Relaxed surfaces of Ni10ZnP3 (P-3m1)

Miller indices refer to the conventional cell with roughly a = 7.7 Å, c = 9.4 Å. A slab's termination, or an adsorbate's site, needn't be the most stable one. Unless it was free, the lattice is the bulk crystal's, which may come from another functional.

A (0001) slab (60 Ni, 18 P and 6 Zn atoms), relaxed in r2SCAN with the first 43 atoms held:
84
Lattice="7.5772 0 0 -3.7886 6.5621 0 0 0 32.2148" pbc="T T F"
Ni 3.789 2.187 11.18
Ni 2.586 0 12.235
Ni 4.992 0 12.235
Ni -1.293 2.239 12.235
Ni 1.293 2.239 12.235
Ni -2.496 4.323 12.235
Ni 2.496 4.323 12.235
Ni 0 4.375 13.289
Ni 0 0 13.356
Zn 3.789 2.187 13.528
P 0 2.166 14.003
P -1.913 5.479 14.003
P 1.913 5.479 14.003
Ni -1.798 3.337 14.637
Ni 1.798 3.337 14.637
Ni 0 6.45 14.637
Ni 1.588 0.917 14.975
Ni 5.99 0.917 14.975
Ni 3.789 4.729 14.975
Ni 3.789 2.187 15.959
Ni 0 2.391 16.256
Ni -1.718 5.367 16.256
Ni 1.718 5.367 16.256
Zn 0 0 16.867
P 3.789 0 16.867
P -1.894 3.281 16.867
P 1.894 3.281 16.867
Ni 2.071 1.196 17.479
Ni 5.506 1.196 17.479
Ni 3.789 4.171 17.479
Ni 0 4.375 17.776
Ni 0 1.833 18.76
Ni -2.201 5.645 18.76
Ni 2.201 5.645 18.76
Ni 3.789 0.112 19.098
Ni 1.991 3.225 19.098
Ni 5.586 3.225 19.098
P 1.876 1.083 19.732
P 5.702 1.083 19.732
P 3.789 4.396 19.732
Zn 0 4.375 20.207
Ni 0 0 20.379
Ni 3.789 2.187 20.446
Ni 0 2.321 7.144
Ni -1.778 5.401 7.144
Ni 1.778 5.401 7.144
P -1.832 3.317 7.588
P 1.832 3.317 7.588
P 0 6.49 7.588
Zn 0 0 7.689
Ni 2.116 1.222 8.181
Ni 5.461 1.222 8.181
Ni 3.789 4.118 8.181
Ni 0 4.375 8.496
Ni 0 1.847 9.561
Ni -2.189 5.639 9.561
Ni 2.189 5.639 9.561
Ni 3.789 0.134 9.809
Ni 2.01 3.214 9.809
Ni 5.567 3.214 9.809
P 1.882 1.087 10.457
P 5.695 1.087 10.457
P 3.789 4.388 10.457
Zn 0 4.375 10.932
Ni 0 0 11.122
Ni -1.258 2.236 21.488
Ni 1.258 2.236 21.488
Ni -2.481 4.354 21.488
Ni 2.481 4.354 21.488
Ni -1.223 6.534 21.488
Ni 1.223 6.534 21.488
Ni 0 4.375 22.582
Ni 0 0 22.677
Zn 3.789 2.187 22.676
P 0 2.18 23.396
P -1.9 5.472 23.396
P 1.9 5.472 23.396
Ni 1.815 1.048 23.872
Ni 5.762 1.048 23.872
Ni -1.787 3.343 23.86
Ni 1.787 3.343 23.86
Ni 3.789 4.466 23.872
Ni 0 6.438 23.86
Ni 3.789 2.187 24.906

A (0001) slab (60 Ni, 18 P and 6 Zn atoms), relaxed in r2SCAN with the first 42 atoms held:
84
Lattice="7.5772 0 0 -3.7886 6.5621 0 0 0 31.5266" pbc="T T F"
Zn 0 4.375 11.238
Ni 0 0 11.409
Ni 3.789 2.187 11.476
Ni 2.586 0 12.531
Ni 4.992 0 12.531
Ni -1.293 2.239 12.531
Ni 1.293 2.239 12.531
Ni -2.496 4.323 12.531
Ni 2.496 4.323 12.531
Ni 0 4.375 13.586
Ni 0 0 13.653
Zn 3.789 2.187 13.824
P 0 2.166 14.299
P -1.913 5.479 14.299
P 1.913 5.479 14.299
Ni -1.798 3.337 14.934
Ni 1.798 3.337 14.934
Ni 0 6.45 14.934
Ni 1.588 0.917 15.271
Ni 5.99 0.917 15.271
Ni 3.789 4.729 15.271
Ni 3.789 2.187 16.256
Ni 0 2.391 16.552
Ni -1.718 5.367 16.552
Ni 1.718 5.367 16.552
Zn 0 0 17.164
P 3.789 0 17.164
P -1.894 3.281 17.164
P 1.894 3.281 17.164
Ni 2.071 1.196 17.776
Ni 5.506 1.196 17.776
Ni 3.789 4.171 17.776
Ni 0 4.375 18.072
Ni 0 1.833 19.057
Ni -2.201 5.645 19.057
Ni 2.201 5.645 19.057
Ni 3.789 0.112 19.394
Ni 1.991 3.225 19.394
Ni 5.586 3.225 19.394
P 1.876 1.083 20.028
P 5.702 1.083 20.028
P 3.789 4.396 20.028
Ni 3.789 2.187 7.21
Ni 0 2.353 7.497
Ni -1.751 5.386 7.497
Ni 1.751 5.386 7.497
P 3.789 0.029 7.808
P 1.92 3.266 7.808
P 5.658 3.266 7.808
Zn 0 0 7.959
Ni 2.019 1.166 8.512
Ni 5.558 1.166 8.512
Ni 3.789 4.231 8.512
Ni 0 4.375 8.814
Ni 0 1.883 9.915
Ni -2.158 5.621 9.915
Ni 2.158 5.621 9.915
Ni 3.789 0.147 10.062
Ni 2.022 3.208 10.062
Ni 5.556 3.208 10.062
P 1.885 1.088 10.767
P 5.692 1.088 10.767
P 3.789 4.385 10.767
Zn 0 4.375 20.483
Ni 0 0 20.688
Ni 3.789 2.187 20.773
Ni -1.267 2.235 21.775
Ni 1.267 2.235 21.775
Ni -2.486 4.347 21.775
Ni 2.486 4.347 21.775
Ni -1.219 6.542 21.775
Ni 1.219 6.542 21.775
Ni 0 4.375 22.804
Ni 0 0 22.957
Zn 3.789 2.187 23.201
P 0 2.171 23.67
P -1.909 5.477 23.67
P 1.909 5.477 23.67
Ni 1.819 1.05 24.055
Ni 5.758 1.05 24.055
Ni -1.745 3.367 24.074
Ni 1.745 3.367 24.074
Ni 3.789 4.462 24.055
Ni 0 6.39 24.074

A (10-11) slab (60 Ni, 18 P and 6 Zn atoms), relaxed in r2SCAN with the first 31 atoms held:
84
Lattice="7.5772 0 0 3.7886 11.3539 0 0 0 25.0292" pbc="T T F"
Ni 5.78 11.233 10.719
Ni 9.375 11.233 10.719
Ni 7.577 5.665 10.864
Ni 2.496 2.475 11.212
Ni 5.081 2.475 11.212
P 1.913 4.586 11.29
P 5.664 4.586 11.29
Ni 5.859 8.74 11.44
Ni 9.295 8.74 11.44
Ni 3.789 10.154 11.66
Ni 7.577 3.365 11.779
Zn 3.789 7.549 12.062
P 7.577 7.549 12.062
Ni 3.789 0.38 12.345
Ni 3.789 4.945 12.464
Ni 5.859 6.359 12.684
Ni 9.295 6.359 12.684
P 5.664 10.513 12.834
P 9.49 10.513 12.834
Ni 1.293 1.27 12.912
Ni 6.284 1.27 12.912
Ni 7.577 9.434 13.26
Ni 1.798 3.865 13.405
Ni 5.78 3.865 13.405
Zn 3.789 2.295 13.702
Ni 5.376 8.564 13.904
Ni 9.778 8.564 13.904
P 7.577 2.671 13.994
Ni 3.789 10.415 14.091
Ni 3.789 6.667 14.367
Ni 7.577 7.026 14.372
Ni 7.577 3.981 7.209
P 1.831 2.849 7.481
P 5.747 2.849 7.481
Ni 2.356 5.014 7.94
Ni 5.222 5.014 7.94
Ni 7.577 1.749 8.113
Ni 5.656 7.634 8.212
Ni 9.498 7.634 8.212
Ni 3.789 2.79 8.45
Zn 7.577 6.044 8.357
Ni 2.164 0.914 8.546
Ni 5.413 0.914 8.546
P 3.789 6.509 8.512
Ni 7.577 10.45 9.105
Ni 3.789 10.833 9.097
P 5.645 9.539 9.26
P 9.509 9.539 9.26
Ni 6.402 3.621 9.478
Ni 8.753 3.621 9.478
Ni 3.789 8.456 9.721
Ni 7.577 8.058 9.779
P 3.789 1.12 10.043
Ni 3.789 4.498 10.049
Ni 2.292 6.476 10.248
Ni 5.286 6.476 10.248
Zn 7.577 1.394 10.536
Ni 2.582 0.18 14.689
Ni 4.995 0.18 14.689
P 1.895 5.64 14.754
P 5.683 5.64 14.754
Ni 3.789 4.298 15.091
Ni 7.577 4.565 15.145
Ni 7.577 0.856 15.45
Ni 1.618 2.653 15.494
Ni 5.96 2.653 15.494
P 3.789 8.575 15.589
Zn 7.577 8.883 15.934
Ni 5.585 7.398 16.042
Ni 9.57 7.398 16.042
Ni 3.789 1.951 16.224
Ni 5.276 10.002 16.196
Ni 9.879 10.002 16.196
P 1.879 0.741 16.814
P 5.698 0.741 16.814
Ni 1.986 4.878 16.757
Ni 5.591 4.878 16.757
Ni 7.577 6.316 16.769
Ni 7.577 11.024 16.876
P 3.789 3.882 17.395
Zn 7.577 3.839 17.654
Ni 7.577 1.343 17.769
Ni 2.089 2.643 17.883
Ni 5.488 2.643 17.883

A (11-20) slab (90 Ni, 27 P and 9 Zn atoms), relaxed in r2SCAN with the first 42 atoms held:
126
Lattice="9.2656 0 0 0 13.1241 0 0 0 24.1427" pbc="T T F"
Ni 0 6.562 10.779
Ni 0 2.239 10.868
Ni 0 10.885 10.868
Ni 6.526 0.917 11.163
Ni 2.74 12.208 11.163
Ni 5.245 5.367 11.293
Ni 4.021 7.758 11.293
Ni 6.863 3.337 11.373
Ni 2.403 9.787 11.373
P 1.768 1.083 11.451
P 4.633 3.281 11.47
P 7.497 5.479 11.489
P 1.768 7.645 11.489
P 4.633 9.843 11.47
P 7.497 12.041 11.451
Ni 4.021 1.196 11.646
Ni 2.403 3.225 11.567
Ni 6.863 9.899 11.567
Ni 5.245 11.929 11.646
Ni 2.74 5.645 11.777
Ni 6.526 7.479 11.777
Ni 0 4.323 12.071
Ni 0 8.801 12.071
Ni 0 0 12.161
P 4.633 0 13.364
Ni 2.403 0.112 13.364
Ni 1.055 2.187 13.364
Ni 5.541 2.187 13.364
Zn 7.973 2.187 13.364
Ni 4.021 4.171 13.364
P 1.768 4.396 13.364
Ni 6.526 4.729 13.364
Ni 1.122 6.562 13.364
Zn 4.633 6.562 13.364
Ni 8.144 6.562 13.364
Ni 2.74 8.395 13.364
P 7.497 8.728 13.364
Ni 5.245 8.953 13.364
Zn 1.293 10.937 13.364
Ni 3.725 10.937 13.364
Ni 8.211 10.937 13.364
Ni 6.863 13.012 13.364
Ni 0 0 7.369
Ni 0.148 4.387 7.421
Ni 9.117 8.737 7.421
Ni 4.095 1.276 7.538
Ni 2.512 5.566 7.538
Ni 6.754 7.558 7.538
Ni 5.17 11.848 7.538
P 1.877 1.069 7.61
Ni 2.32 3.193 7.579
P 7.519 5.472 7.626
P 1.747 7.652 7.626
Ni 6.945 9.931 7.579
P 7.389 12.055 7.61
P 4.465 3.437 7.677
P 4.801 9.687 7.677
Ni 6.705 3.428 7.816
Ni 5.254 5.47 7.768
Ni 4.011 7.654 7.768
Ni 2.56 9.696 7.816
Ni 6.502 0.872 7.98
Ni 2.763 12.252 7.98
Ni 0.121 2.226 8.393
Ni 0 6.562 8.423
Ni 9.144 10.898 8.393
Zn 4.633 0 9.544
P 7.473 2.164 9.507
P 4.633 6.562 9.539
P 1.793 10.96 9.507
Ni 8.13 0.004 9.604
Ni 2.724 1.866 9.578
Ni 5.219 2.412 9.55
Ni 8.193 4.348 9.598
Zn 1.298 4.372 9.638
Ni 3.721 4.433 9.586
Ni 6.859 6.421 9.597
Ni 2.406 6.703 9.597
Ni 5.544 8.691 9.586
Ni 1.072 8.776 9.598
Zn 7.968 8.752 9.638
Ni 4.046 10.712 9.55
Ni 6.541 11.258 9.578
Ni 1.136 13.12 9.604
Ni 0 0 14.584
Ni 9.236 4.274 14.65
Ni 0.03 8.85 14.65
Ni 2.724 5.628 14.937
Ni 6.542 7.496 14.937
Ni 4.024 1.19 15.094
Ni 2.4 3.203 15.116
Ni 6.866 9.921 15.116
Ni 5.242 11.934 15.094
P 1.778 1.056 15.312
P 4.638 3.306 15.276
Ni 6.825 3.329 15.309
P 7.496 5.504 15.27
P 1.769 7.62 15.27
Ni 2.441 9.795 15.309
P 4.627 9.818 15.276
P 7.487 12.068 15.312
Ni 5.266 5.422 15.431
Ni 4 7.702 15.431
Ni 6.455 0.939 15.515
Ni 2.811 12.185 15.515
Ni 0.145 2.265 16.143
Ni 0 6.562 16.079
Ni 9.121 10.86 16.143
Zn 1.296 4.454 16.945
Zn 7.97 8.67 16.945
Ni 8.119 0.132 17.033
Ni 8.167 4.319 17.002
Ni 3.714 4.41 16.963
Ni 5.552 8.714 16.963
Ni 1.099 8.805 17.002
Ni 1.147 12.992 17.033
Ni 2.742 1.912 17.118
Ni 5.237 2.363 17.112
Ni 6.824 6.463 17.136
Ni 2.442 6.661 17.136
Ni 4.029 10.761 17.112
Ni 6.524 11.212 17.118
Zn 4.633 0 17.222
P 7.454 2.2 17.159
P 1.812 10.924 17.159
P 4.633 6.562 17.285

A (10-12) slab (90 Ni, 27 P and 9 Zn atoms), relaxed in r2SCAN with the first 42 atoms held:
126
Lattice="7.5772 0 0 0 16.0653 0 0 0 24.9066" pbc="T T F"
Ni 3.789 11.352 10.775
Ni 2.496 8.875 11.15
Ni 5.081 8.875 11.15
Ni 3.789 6.523 11.52
Ni 3.789 4.049 11.616
P 1.876 5.209 11.574
P 5.702 5.209 11.574
Ni 2.201 13.034 11.568
Ni 5.376 13.034 11.568
Ni 0 14.64 11.639
Ni 0 1.072 11.737
Ni 3.789 14.977 11.764
P 1.894 16.057 11.751
P 5.683 16.057 11.751
Ni 3.789 1.409 11.862
Ni 1.588 3.015 11.933
Ni 5.99 3.015 11.933
P 1.913 10.84 11.927
P 5.664 10.84 11.927
Ni 0 11.999 11.885
Ni 0 9.526 11.981
Ni 1.293 7.173 12.352
Ni 6.284 7.173 12.352
Ni 0 4.697 12.727
Ni 3.789 10.787 13.154
P 0 2.555 13.447
Zn 3.789 7.876 13.438
Ni 1.718 14.706 13.453
Ni 5.859 14.706 13.453
Ni 1.798 1.232 13.605
Ni 5.78 1.232 13.605
Ni 2.586 5.344 13.643
Ni 4.992 5.344 13.643
P 0 13.377 13.643
Zn 3.789 13.377 13.643
Ni 1.798 9.456 13.681
Ni 5.78 9.456 13.681
Zn 3.789 2.811 13.848
P 0 8.133 13.839
Ni 1.718 12.047 13.833
Ni 5.859 12.047 13.833
Ni 3.789 15.966 14.132
Ni 0 0.328 7.061
Ni 1.172 14.231 7.702
Ni 6.405 14.231 7.702
P 1.822 10.529 7.776
P 5.755 10.529 7.776
Ni 0 11.819 7.772
Ni 1.368 2.258 7.859
Ni 6.209 2.258 7.859
P 1.87 5.401 7.896
P 5.707 5.401 7.896
P 1.954 0.13 8.033
P 5.623 0.13 8.033
Ni 3.789 3.937 7.963
Ni 3.789 6.413 8.013
Ni 0 9.334 8.03
Ni 3.789 1.35 8.135
Ni 0 4.307 8.063
Ni 0 6.76 8.153
Ni 2.142 8.36 8.182
Ni 5.435 8.36 8.182
Ni 3.789 14.829 8.174
Ni 2.45 12.463 8.633
Ni 5.127 12.463 8.633
Ni 3.789 10.137 8.726
Ni 0 0.064 9.406
P 3.789 7.989 9.599
Ni 2.029 4.018 9.654
Ni 5.548 4.018 9.654
Zn 0 13.201 9.689
Ni 2.01 6.587 9.817
Ni 5.567 6.587 9.817
Zn 0 2.678 9.893
P 3.789 2.702 9.867
Ni 1.19 10.709 9.9
Ni 6.387 10.709 9.9
Ni 2.024 14.843 9.922
Ni 5.553 14.843 9.922
Ni 2.067 1.35 10.045
Ni 5.51 1.35 10.045
P 3.789 13.488 10.025
Zn 0 8.095 10.135
Ni 0 5.319 10.368
Ni 0 5.978 14.578
Ni 1.347 3.517 14.857
Ni 6.23 3.517 14.857
Ni 1.601 7.668 15.314
Ni 5.977 7.668 15.314
Ni 0 14.754 15.329
Ni 0 1.199 15.36
Ni 3.789 9.299 15.426
P 1.935 15.96 15.352
P 5.643 15.96 15.352
Ni 3.789 11.795 15.494
Ni 3.789 6.66 15.633
Ni 0 9.552 15.561
P 1.911 10.674 15.57
P 5.666 10.674 15.57
Ni 0 12.119 15.618
Ni 3.789 4.207 15.737
Ni 2.233 13.79 15.728
Ni 5.344 13.79 15.728
P 1.866 5.495 15.752
P 5.712 5.495 15.752
Ni 2.454 1.826 16.195
Ni 5.123 1.826 16.195
Ni 3.789 15.565 16.647
Zn 0 2.887 17.025
Ni 0 5.463 17.017
Ni 1.981 9.267 17.203
Ni 5.597 9.267 17.203
P 3.789 13.372 17.233
Ni 2.026 11.974 17.304
Ni 5.552 11.974 17.304
Ni 1.207 15.681 17.286
Ni 6.37 15.681 17.286
Ni 2.044 4.128 17.421
Ni 5.533 4.128 17.421
P 3.789 8.085 17.404
P 3.789 2.845 17.578
Ni 2.12 6.692 17.569
Ni 5.457 6.692 17.569
Zn 0 7.937 17.63
Ni 0 10.729 17.627
Zn 0 13.504 17.58
